Relaxed structures from a DFT study of these cases:
- an O vacancy with added 2 H near the interface of orthorhombic Hf0.5Zr0.5O2(100) on amorphous SiO2
- an O vacancy near the interface of orthorhombic Hf0.5Zr0.5O2(100) on amorphous SiO2

They can include metastable forms and reference structures, such as a clean host or a free molecule. Learned potentials proposed many of the starting structures, and made any amorphous part.

A periodic cell (H2Hf25O173Si37Zr25, charge +2), relaxed in r2SCAN:
262
Lattice="11.3069 0 0 0.0483 11.343 0 0 0 25.8547" pbc="T T T"
O 11.165 10.273 0.021
O 6.709 1.067 0.146
O 2.856 6.004 0.136
O 4.925 7.654 0.224
O 9.286 1.871 0.269
O 0.316 6.769 0.304
O 7.243 8.835 0.253
O 4.856 4.1 0.382
O 2.424 10.911 0.364
Zr 2.414 1.829 0.928
Zr 9.098 4.111 0.911
Hf 1.077 4.958 0.889
Hf 3.535 9.287 1.027
Zr 11.274 8.602 1.163
Hf 5.902 2.768 1.333
Zr 4.627 5.828 1.256
Zr 6.812 10.693 1.25
Hf 10.453 0.602 1.41
Hf 8.213 7.394 1.382
O 8.78 10.727 1.736
O 4.241 1.59 1.776
O 10.902 3.689 1.806
O 6.575 6.189 1.84
O 1.842 8.441 1.866
O 0.919 1.088 2.449
O 7.676 3.32 2.409
O 2.016 3.409 2.426
O 5.317 10.089 2.41
O 9.896 7.926 2.546
O 3.2 5.588 2.636
O 8.879 5.606 2.576
O 6.48 1.022 2.73
O 4.141 7.931 2.671
O 11.029 10.229 2.675
O 0.688 6.13 2.931
O 5.277 4.024 2.991
O 7.471 8.653 2.981
O 3.001 10.732 3.031
O 9.775 1.616 3.096
Zr 4.591 0.508 3.601
Zr 0.249 2.852 3.582
Zr 7.041 5.116 3.618
Zr 2.393 7.323 3.587
Zr 9.248 9.7 3.693
Hf 7.94 1.816 3.987
Hf 3.413 4.079 3.979
Hf 10.288 6.306 3.986
Hf 5.631 8.592 3.956
Hf 1.247 10.885 3.962
O 3.481 1.985 4.457
O 10.32 4.244 4.505
O 5.813 6.531 4.467
O 1.24 8.798 4.501
O 8.076 11.104 4.525
O 0.5 1.284 5.024
O 7.289 3.559 5.046
O 5.048 10.34 5.048
O 2.743 5.812 5.095
O 9.558 8.097 5.052
O 1.663 3.559 5.22
O 8.453 5.839 5.231
O 6.158 1.302 5.318
O 3.954 8.078 5.316
O 10.693 10.387 5.258
O 9.155 2.023 5.749
O 4.679 4.258 5.694
O 0.168 6.531 5.71
O 6.951 8.822 5.698
O 2.46 11.078 5.732
Zr 0.056 8.638 6.241
Zr 2.308 1.803 6.256
Zr 9.103 4.09 6.265
Zr 4.578 6.324 6.258
Zr 6.837 10.898 6.267
Hf 10.358 0.638 6.572
Hf 5.868 2.89 6.624
Hf 1.353 5.14 6.607
Hf 8.113 7.437 6.578
Hf 3.643 9.68 6.627
O 6.423 6.264 7.129
O 1.903 8.568 7.14
O 4.133 1.777 7.203
O 10.935 3.992 7.163
O 8.666 10.85 7.17
O 0.806 1.149 7.594
O 7.626 3.452 7.712
O 3.122 5.668 7.653
O 9.864 7.977 7.658
O 5.401 10.248 7.704
O 11.025 10.222 7.819
O 1.982 3.404 7.924
O 8.787 5.705 7.879
O 6.524 1.182 7.96
O 4.231 8.021 7.994
O 0.725 6.295 8.332
O 9.762 1.773 8.417
O 5.26 4.012 8.382
O 7.489 8.582 8.387
O 3.05 10.857 8.381
Zr 4.745 0.655 8.939
Zr 0.162 2.922 8.916
Zr 6.961 5.24 8.898
Zr 2.429 7.427 8.855
Zr 9.183 9.764 8.863
Hf 1.189 10.899 9.091
Hf 10.192 6.481 9.198
Hf 7.933 1.941 9.311
Hf 3.45 4.052 9.27
Hf 5.688 8.733 9.348
O 5.738 6.652 9.731
O 1.245 8.833 9.708
O 10.401 4.447 9.882
O 3.528 1.985 9.974
O 8.211 11.275 9.952
O 0.613 1.276 10.118
O 2.779 5.824 10.187
O 9.612 8.2 10.283
O 10.678 10.45 10.345
O 5.061 10.496 10.349
O 7.349 3.722 10.399
O 8.424 6.021 10.464
O 6.198 1.486 10.62
O 1.623 3.57 10.607
O 3.968 8.23 10.844
O 4.722 4.274 10.992
O 0.143 6.682 11.037
O 9.219 2.237 11.11
O 6.991 8.953 11.059
O 2.139 10.912 11.074
Zr 4.546 6.328 11.44
Zr 0.066 8.785 11.397
Zr 2.181 1.629 11.48
Zr 9.079 4.3 11.497
Hf 10.041 0.487 11.69
Zr 6.786 10.993 11.684
Hf 1.258 5.251 11.755
Hf 8.167 7.55 11.958
Hf 5.991 3.03 12.072
H 1.882 8.472 12.179
Hf 3.406 9.803 12.156
O 6.386 6.259 12.286
O 0.293 1.552 12.641
O 10.939 4.108 12.591
O 2.976 5.799 12.641
O 8.518 11.146 12.596
O 3.491 0.774 12.861
O 9.869 8.216 12.898
O 11.027 10.335 12.933
O 8.843 5.776 13.041
O 6.094 1.23 13.118
O 5.231 10.305 13.135
O 7.632 3.68 13.219
O 1.946 3.347 13.266
Si 0.335 2.936 13.452
O 4.557 3.328 13.466
O 7.181 8.082 13.715
Si 4.822 0.449 13.785
O 1.141 6.11 13.817
Si 6.128 6.896 13.83
O 4.518 7.096 13.762
Si 10.368 9.299 14.028
O 2.698 9.767 14.02
Si 8.019 4.967 14.214
Si 2.878 6.359 14.25
Si 3.25 3.553 14.351
H 0.435 6.462 14.371
O 0.361 8.659 14.746
O 6.658 5.683 14.771
O 11.104 2.774 14.907
O 3.215 4.993 15.056
O 9.241 9.606 15.13
Si 1.919 8.96 15.174
O 2.608 7.515 15.346
O 4.707 0.671 15.388
O 2.879 2.429 15.45
O 8.989 4.863 15.489
O 0.339 0.33 15.938
Si 11.079 1.813 16.212
Si 4.092 1.852 16.366
O 9.576 7.328 16.405
O 5.09 3.136 16.513
O 9.521 1.642 16.576
Si 9.246 8.919 16.627
O 1.815 9.666 16.629
Si 9.506 5.75 16.773
Si 0.551 10.548 17.126
O 10.916 5.073 17.189
O 0.584 2.639 17.334
O 7.512 3.093 17.334
O 7.824 9.104 17.414
O 10.497 9.667 17.357
Si 6.041 3.574 17.758
O 3.633 1.423 17.857
Si 8.72 2.19 17.868
O 8.613 5.56 18.073
Si 11.147 3.799 18.189
O 6.082 5.148 18.165
O 0.789 0.036 18.478
O 8.128 0.927 18.66
O 9.764 3.106 18.718
Si 7.094 8.893 18.888
O 5.554 2.712 19.031
Si 7.338 5.796 19.01
O 5.478 9.027 19.153
Si 4.227 1.841 19.338
O 7.344 7.366 19.306
O 0.745 4.245 19.416
O 1.299 6.863 19.677
O 7.794 9.954 19.88
Si 8.466 0.048 19.971
O 0.609 9.358 19.977
Si 0.332 10.932 19.956
O 4.656 0.504 20.106
O 10.082 11.195 20.11
O 3.292 2.668 20.388
O 7.497 5.038 20.419
Si 1.2 5.415 20.402
O 3.106 8.698 20.403
Si 1.566 8.215 20.539
Si 4.712 8.77 20.587
O 2.668 5.119 20.976
O 1.022 0.409 21.113
O 7.992 0.883 21.242
O 5.113 4.335 21.193
O 5.218 7.42 21.334
Si 3.598 3.902 21.434
Si 4.689 0.139 21.691
Si 6.609 4.601 21.698
O 0.184 5.519 21.662
O 5.102 9.919 21.667
O 1.048 7.956 22.061
O 7.25 3.247 22.277
O 3.276 0.37 22.384
Si 7.241 1.648 22.41
Si 1.706 0.627 22.544
O 5.741 1.06 22.501
O 6.511 5.753 22.837
Si 0.437 6.64 22.808
Si 5.475 7.003 22.879
O 3.415 3.652 23.033
O 1.419 2.113 23.127
O 4.092 6.672 23.642
O 10.385 6.789 23.665
O 6.172 8.205 23.743
O 1.213 10.909 23.659
O 8.076 1.356 23.775
O 1.597 6.226 23.842
Si 2.524 2.832 24.108
Si 2.82 6.943 24.636
O 3.313 1.717 24.962
O 2.65 8.471 25.148
Si 10.171 6.444 25.245
Si 5.868 8.672 25.237
Si 1.121 11.097 25.241
Si 7.912 1.891 25.26
O 1.867 3.572 25.458
O 10.667 4.788 25.486
O 7.424 3.397 25.617
O 5.195 10.1 25.624
O 0.579 1.223 25.771
O 8.626 5.897 25.806
O 9.663 7.988 25.845

A periodic cell (H2Hf25O173Si37Zr25, charge +1, net moment 1 μB), relaxed in r2SCAN:
262
Lattice="11.3069 0 0 0.0483 11.343 0 0 0 25.8547" pbc="T T T"
O 9.685 7.989 -0.002
O 11.189 10.268 0.027
O 2.873 6.003 0.145
O 6.728 1.065 0.152
O 4.942 7.647 0.209
O 7.262 8.833 0.24
O 9.305 1.876 0.27
O 0.341 6.776 0.305
O 4.869 4.103 0.393
O 2.449 10.916 0.365
Zr 2.427 1.84 0.935
Zr 9.113 4.118 0.93
Hf 1.092 4.969 0.924
Hf 3.557 9.288 1.034
Zr 11.296 8.602 1.179
Hf 5.915 2.773 1.349
Zr 4.645 5.834 1.273
Zr 6.834 10.688 1.259
Hf 10.469 0.607 1.423
Hf 8.231 7.397 1.389
O 8.801 10.733 1.732
O 4.254 1.589 1.769
O 10.918 3.687 1.815
O 6.597 6.19 1.842
O 1.866 8.443 1.869
O 7.695 3.32 2.419
O 2.033 3.413 2.429
O 5.326 10.088 2.401
O 0.942 1.09 2.455
O 8.901 5.61 2.576
O 4.169 7.921 2.649
O 9.914 7.928 2.553
O 6.491 1.023 2.734
O 3.215 5.589 2.65
O 11.045 10.235 2.68
O 0.707 6.129 2.929
O 5.295 4.026 2.997
O 7.488 8.67 2.962
O 3.017 10.726 3.036
O 9.793 1.616 3.1
Zr 4.604 0.511 3.609
Zr 0.268 2.854 3.601
Zr 7.066 5.117 3.635
Zr 2.428 7.333 3.604
Zr 9.274 9.701 3.709
Hf 7.956 1.816 4.004
Hf 3.434 4.082 4.001
Hf 10.313 6.305 4.003
Hf 5.653 8.596 3.953
Hf 1.263 10.888 3.977
O 3.499 1.988 4.454
O 10.338 4.243 4.507
O 5.829 6.534 4.459
O 1.249 8.798 4.495
O 8.09 11.101 4.517
O 0.515 1.289 5.038
O 5.072 10.343 5.042
O 7.302 3.56 5.053
O 2.763 5.818 5.112
O 9.581 8.099 5.056
O 1.682 3.562 5.221
O 8.476 5.834 5.222
O 6.182 1.302 5.325
O 3.953 8.086 5.262
O 10.716 10.393 5.266
O 9.173 2.016 5.748
O 4.69 4.256 5.708
O 0.188 6.528 5.718
O 6.97 8.815 5.68
O 2.473 11.08 5.732
Zr 2.319 1.81 6.277
Zr 9.118 4.085 6.284
Zr 4.592 6.349 6.265
Zr 0.083 8.645 6.263
Zr 6.862 10.898 6.277
Hf 10.385 0.64 6.605
Hf 5.873 2.885 6.645
Hf 1.377 5.141 6.635
Hf 8.142 7.434 6.583
Hf 3.664 9.681 6.615
O 6.452 6.244 7.104
O 1.94 8.545 7.123
O 4.143 1.746 7.2
O 10.959 3.98 7.162
O 8.69 10.839 7.164
O 0.844 1.153 7.624
O 7.63 3.458 7.712
O 3.156 5.674 7.679
O 9.905 7.968 7.654
O 5.431 10.239 7.696
O 11.048 10.238 7.829
O 2.011 3.408 7.926
O 8.818 5.703 7.862
O 4.295 7.992 7.879
O 6.527 1.179 7.97
O 0.767 6.253 8.348
O 7.519 8.553 8.348
O 9.755 1.792 8.397
O 5.269 4.006 8.402
O 3.081 10.783 8.39
Zr 0.176 2.901 8.925
Zr 6.966 5.255 8.896
Zr 2.509 7.428 8.857
Zr 9.212 9.751 8.875
Zr 4.743 0.642 8.966
Hf 10.244 6.458 9.196
Hf 1.229 10.853 9.166
Hf 7.933 1.941 9.324
Hf 3.468 4.051 9.305
Hf 5.702 8.736 9.302
O 1.176 8.731 9.634
O 5.696 6.652 9.692
O 10.384 4.415 9.877
O 8.241 11.282 9.919
O 3.658 2.066 9.981
O 0.444 1.216 10.149
O 2.74 5.807 10.25
O 9.67 8.171 10.271
O 7.311 3.729 10.397
O 8.441 6.008 10.415
O 10.669 10.39 10.364
O 5.059 10.468 10.366
O 6.223 1.463 10.625
O 1.617 3.512 10.588
O 3.846 8.216 10.589
O 7.046 8.978 10.945
O 4.691 4.362 11.059
O 0.147 6.626 11.088
O 9.161 2.234 11.15
O 1.988 10.589 11.205
Zr 2.184 1.428 11.349
Zr 4.49 6.424 11.441
Zr 0.191 8.791 11.418
Zr 9.042 4.298 11.5
Hf 10.099 0.495 11.667
Hf 1.268 5.174 11.739
Zr 6.826 10.989 11.681
Hf 8.273 7.592 11.84
Hf 5.916 3.043 12.053
O 6.423 6.429 12.148
H 1.943 8.32 12.283
Hf 3.498 9.648 12.253
O 10.883 4.045 12.539
O 0.342 1.517 12.642
O 8.549 11.144 12.571
O 3.524 0.68 12.788
O 2.879 5.936 12.809
O 9.962 8.206 12.876
O 8.809 5.832 13.016
O 11.046 10.364 12.961
O 6.101 1.276 13.122
O 7.435 3.84 13.207
O 4.626 7.739 13.202
O 5.315 10.324 13.163
O 1.848 3.483 13.346
Si 0.301 2.904 13.428
O 4.472 3.324 13.493
Si 6.138 7.274 13.574
O 7.342 8.303 13.55
Si 4.84 0.461 13.754
O 0.801 5.948 13.971
Si 10.374 9.316 14.009
Si 7.81 5.167 14.143
O 2.707 9.814 14.081
H 0.117 6.566 14.259
Si 3.168 3.525 14.376
Si 2.399 6.186 14.375
O 6.487 6.039 14.61
O 0.357 8.645 14.749
O 10.994 2.7 14.862
O 9.261 9.625 15.131
O 3.044 4.943 15.155
Si 1.909 8.963 15.166
O 2.601 7.489 15.253
O 4.708 0.673 15.365
O 2.823 2.367 15.45
O 8.691 4.975 15.48
O 0.332 0.297 15.957
Si 11.024 1.77 16.185
Si 4.069 1.83 16.343
O 9.537 7.344 16.397
O 5.03 3.149 16.492
O 9.477 1.562 16.595
Si 9.236 8.937 16.621
Si 9.39 5.763 16.726
O 1.804 9.607 16.651
O 10.793 5.013 17.04
Si 0.555 10.519 17.142
O 0.518 2.628 17.298
O 7.469 3.082 17.287
O 7.812 9.131 17.412
O 10.491 9.654 17.38
Si 6.007 3.586 17.716
O 3.642 1.393 17.846
Si 8.66 2.171 17.847
Si 11.062 3.805 18.114
O 6.067 5.163 18.113
O 8.608 5.586 18.102
O 0.882 11.338 18.494
O 8.023 0.953 18.679
O 9.702 3.101 18.684
Si 7.071 8.912 18.88
O 5.524 2.75 19.008
Si 7.3 5.807 18.992
O 5.456 9.065 19.153
Si 4.223 1.845 19.32
O 0.648 4.324 19.324
O 7.288 7.378 19.287
O 1.262 6.9 19.667
O 7.788 9.953 19.885
Si 8.43 0.064 19.964
Si 0.306 10.95 19.961
O 10.058 11.26 20.018
O 4.694 0.532 20.108
O 0.541 9.372 20.055
O 3.264 2.656 20.361
O 7.443 5.043 20.397
Si 1.15 5.435 20.356
O 3.075 8.729 20.38
Si 1.541 8.234 20.554
Si 4.682 8.793 20.582
O 2.622 5.098 20.896
O 0.958 0.436 21.135
O 5.066 4.339 21.184
O 7.987 0.863 21.268
O 5.186 7.441 21.325
Si 3.55 3.898 21.405
O 0.173 5.522 21.649
Si 4.677 0.161 21.692
Si 6.566 4.6 21.68
O 5.06 9.935 21.672
O 1.074 7.938 22.082
O 7.217 3.246 22.247
O 3.248 0.416 22.341
Si 7.23 1.651 22.421
O 5.733 1.055 22.525
Si 1.678 0.647 22.551
O 6.487 5.759 22.811
Si 0.449 6.62 22.816
Si 5.459 7.015 22.87
O 3.357 3.666 23.003
O 1.38 2.125 23.142
O 4.083 6.674 23.632
O 10.398 6.778 23.671
O 6.171 8.21 23.728
O 1.229 10.912 23.666
O 8.079 1.388 23.778
O 1.608 6.2 23.846
Si 2.499 2.845 24.112
Si 2.822 6.937 24.646
O 3.304 1.729 24.944
O 2.656 8.468 25.147
Si 5.883 8.671 25.233
Si 7.925 1.899 25.275
Si 10.19 6.445 25.258
Si 1.142 11.096 25.253
O 1.868 3.583 25.469
O 10.684 4.794 25.506
O 7.435 3.403 25.633
O 5.211 10.098 25.619
O 0.595 1.222 25.777
O 8.641 5.899 25.807

A periodic cell (H2Hf25O173Si37Zr25), relaxed in r2SCAN:
262
Lattice="11.3069 0 0 0.0483 11.343 0 0 0 25.8547" pbc="T T T"
O 11.182 10.278 0.031
O 6.73 1.067 0.141
O 2.861 6.009 0.181
O 4.933 7.656 0.223
O 7.256 8.84 0.232
O 9.307 1.879 0.263
O 0.326 6.777 0.314
O 4.883 4.123 0.381
O 2.444 10.925 0.363
Zr 2.422 1.848 0.94
Zr 9.109 4.119 0.926
Hf 1.081 4.968 0.929
Hf 3.553 9.309 1.057
Zr 11.295 8.609 1.177
Hf 5.914 2.781 1.336
Zr 4.648 5.84 1.288
Zr 6.839 10.694 1.254
Hf 10.465 0.617 1.426
Hf 8.232 7.407 1.384
O 8.803 10.742 1.722
O 4.259 1.599 1.751
O 10.912 3.684 1.809
O 6.598 6.209 1.844
O 1.857 8.452 1.878
O 0.944 1.096 2.445
O 7.692 3.325 2.407
O 2.03 3.427 2.419
O 5.321 10.09 2.379
O 9.915 7.93 2.545
O 8.901 5.615 2.566
O 6.491 1.026 2.729
O 3.23 5.598 2.673
O 4.161 7.93 2.651
O 11.038 10.241 2.685
O 0.711 6.124 2.923
O 7.491 8.694 2.942
O 5.298 4.035 2.982
O 3.015 10.73 2.998
O 9.791 1.627 3.095
Zr 4.599 0.518 3.6
Zr 0.271 2.861 3.605
Zr 7.07 5.125 3.633
Zr 2.427 7.338 3.614
Zr 9.276 9.703 3.714
Hf 5.658 8.605 3.941
Hf 7.956 1.824 4.003
Hf 3.44 4.09 4.013
Hf 10.317 6.307 4
Hf 1.265 10.894 3.97
O 3.501 2.004 4.425
O 10.339 4.248 4.498
O 5.837 6.545 4.451
O 1.263 8.807 4.504
O 8.114 11.117 4.51
O 0.513 1.294 5.012
O 7.31 3.569 5.046
O 9.588 8.103 5.039
O 5.081 10.349 4.996
O 2.762 5.827 5.125
O 1.686 3.572 5.219
O 8.481 5.842 5.206
O 6.201 1.31 5.321
O 3.952 8.093 5.25
O 10.735 10.39 5.293
O 6.987 8.83 5.643
O 9.18 2.028 5.749
O 4.707 4.274 5.696
O 0.198 6.538 5.705
O 2.501 11.107 5.673
Zr 2.316 1.817 6.273
Zr 9.118 4.094 6.288
Zr 4.601 6.36 6.264
Zr 0.084 8.642 6.28
Zr 6.878 10.906 6.278
Hf 10.369 0.646 6.617
Hf 5.885 2.895 6.65
Hf 1.383 5.154 6.649
Hf 8.146 7.452 6.57
Hf 3.662 9.706 6.582
O 4.158 1.773 7.142
O 6.448 6.276 7.102
O 10.961 4.017 7.154
O 1.926 8.6 7.159
O 8.703 10.841 7.168
O 0.833 1.151 7.575
O 9.91 7.963 7.627
O 5.411 10.249 7.597
O 7.642 3.457 7.719
O 3.166 5.688 7.693
O 8.784 5.708 7.828
O 4.292 8.004 7.847
O 2.009 3.428 7.918
O 11.045 10.239 7.907
O 6.538 1.191 7.977
O 0.776 6.313 8.342
O 7.549 8.601 8.298
O 3.064 10.87 8.3
O 9.775 1.785 8.417
O 5.264 4.005 8.397
Zr 4.737 0.684 8.936
Zr 0.187 2.91 8.936
Zr 6.958 5.247 8.915
Zr 2.546 7.456 8.867
Zr 9.229 9.788 8.934
Hf 10.211 6.417 9.146
Hf 5.743 8.726 9.234
Hf 1.26 10.865 9.178
Hf 3.454 4.102 9.318
Hf 7.946 1.962 9.371
O 5.693 6.636 9.675
O 10.287 4.365 9.799
O 1.318 8.82 9.772
O 3.579 2.084 9.912
O 8.292 11.317 9.929
O 0.676 1.249 10.071
O 5.23 10.481 10.135
O 9.669 8.16 10.209
O 2.751 5.873 10.271
O 7.316 3.751 10.425
O 8.422 6.034 10.409
O 10.765 10.392 10.545
O 6.177 1.509 10.635
O 1.617 3.603 10.597
O 3.889 8.251 10.56
O 7.055 8.978 10.881
O 11.325 6.505 11.013
O 2.587 11.04 10.951
O 4.676 4.34 11.061
O 9.162 2.252 11.191
Zr 0.16 8.539 11.44
Zr 2.237 1.652 11.46
Zr 9.064 4.34 11.514
Zr 4.488 6.45 11.462
Zr 6.664 11.003 11.655
Hf 9.983 0.458 11.794
Hf 8.251 7.658 11.836
Hf 1.307 5.277 11.864
Hf 5.926 3.107 12.139
H 1.94 7.906 12.15
O 6.417 6.465 12.161
Hf 3.233 9.534 12.233
H 1.304 9.773 12.302
O 0.372 1.594 12.514
O 10.884 4.061 12.536
O 8.346 11.153 12.538
O 9.862 8.574 12.807
O 3.054 5.849 12.877
O 3.411 1.187 13.033
O 8.832 5.949 13.026
O 4.998 10.489 12.971
O 6.04 1.318 13.152
O 7.485 3.929 13.227
O 4.609 7.809 13.181
O 1.917 3.418 13.275
Si 0.326 2.923 13.397
O 7.268 8.427 13.491
O 10.665 10.938 13.491
O 4.582 3.534 13.623
Si 6.112 7.346 13.566
O 0.813 5.975 13.746
Si 4.717 0.578 13.766
Si 10.248 9.537 14.106
O 2.698 9.825 14.137
Si 7.848 5.27 14.157
Si 3.19 3.574 14.404
Si 2.283 6.163 14.351
O 6.531 6.154 14.627
O 0.281 8.811 14.678
O 11.086 2.672 14.845
O 2.878 4.936 15.22
O 2.494 7.484 15.218
Si 1.827 8.963 15.166
O 9.107 9.553 15.246
O 4.711 0.675 15.401
O 2.858 2.409 15.485
O 8.696 5.03 15.508
O 0.386 0.286 16.023
Si 11.074 1.758 16.174
Si 4.083 1.842 16.373
O 9.51 1.588 16.549
O 9.587 7.338 16.546
O 5.058 3.147 16.56
Si 9.212 8.908 16.724
O 1.746 9.533 16.693
Si 9.419 5.753 16.777
O 10.799 4.963 17.081
Si 0.546 10.497 17.189
O 0.55 2.603 17.311
O 7.5 3.056 17.33
O 10.451 9.69 17.445
O 7.792 9.078 17.524
Si 8.698 2.124 17.834
Si 6.043 3.557 17.778
O 3.656 1.39 17.877
Si 11.079 3.755 18.138
O 6.099 5.128 18.202
O 8.631 5.55 18.158
O 0.879 11.308 18.548
O 8.089 0.859 18.623
O 9.732 3.025 18.712
Si 7.068 8.867 18.98
O 5.572 2.697 19.063
Si 7.341 5.772 19.067
O 5.449 9.008 19.207
Si 4.245 1.82 19.347
O 0.65 4.268 19.365
O 7.312 7.338 19.409
O 1.213 6.863 19.684
Si 8.426 0.047 19.976
O 7.751 9.947 19.976
Si 0.294 10.923 20.005
O 4.688 0.497 20.139
O 0.514 9.342 20.103
O 10.046 11.22 20.115
O 3.291 2.647 20.383
Si 1.14 5.398 20.377
O 3.047 8.678 20.373
O 7.491 4.994 20.47
Si 1.514 8.194 20.565
Si 4.646 8.746 20.613
O 2.625 5.092 20.904
O 0.968 0.424 21.154
O 7.96 0.949 21.209
O 5.072 4.363 21.189
Si 3.562 3.9 21.412
O 5.146 7.398 21.361
Si 4.666 0.124 21.72
Si 6.564 4.589 21.728
O 0.179 5.475 21.684
O 4.996 9.889 21.71
O 1.082 7.896 22.101
O 7.151 3.229 22.342
O 3.25 0.432 22.373
Si 7.221 1.631 22.436
Si 1.679 0.652 22.567
O 5.753 0.974 22.558
Si 0.451 6.587 22.838
O 6.481 5.752 22.855
Si 5.441 6.996 22.905
O 3.369 3.667 23.011
O 1.38 2.135 23.147
O 4.073 6.653 23.676
O 10.392 6.769 23.673
O 6.153 8.207 23.737
O 1.221 10.915 23.673
O 8.101 1.353 23.773
O 1.601 6.179 23.881
Si 2.503 2.852 24.117
Si 2.808 6.936 24.679
O 3.307 1.735 24.948
O 2.638 8.469 25.16
Si 5.868 8.677 25.24
Si 7.932 1.893 25.263
Si 10.181 6.447 25.262
Si 1.135 11.104 25.258
O 1.87 3.589 25.47
O 10.678 4.795 25.502
O 7.442 3.4 25.611
O 5.199 10.106 25.613
O 0.591 1.233 25.774
O 8.634 5.904 25.804
O 9.68 7.997 25.843
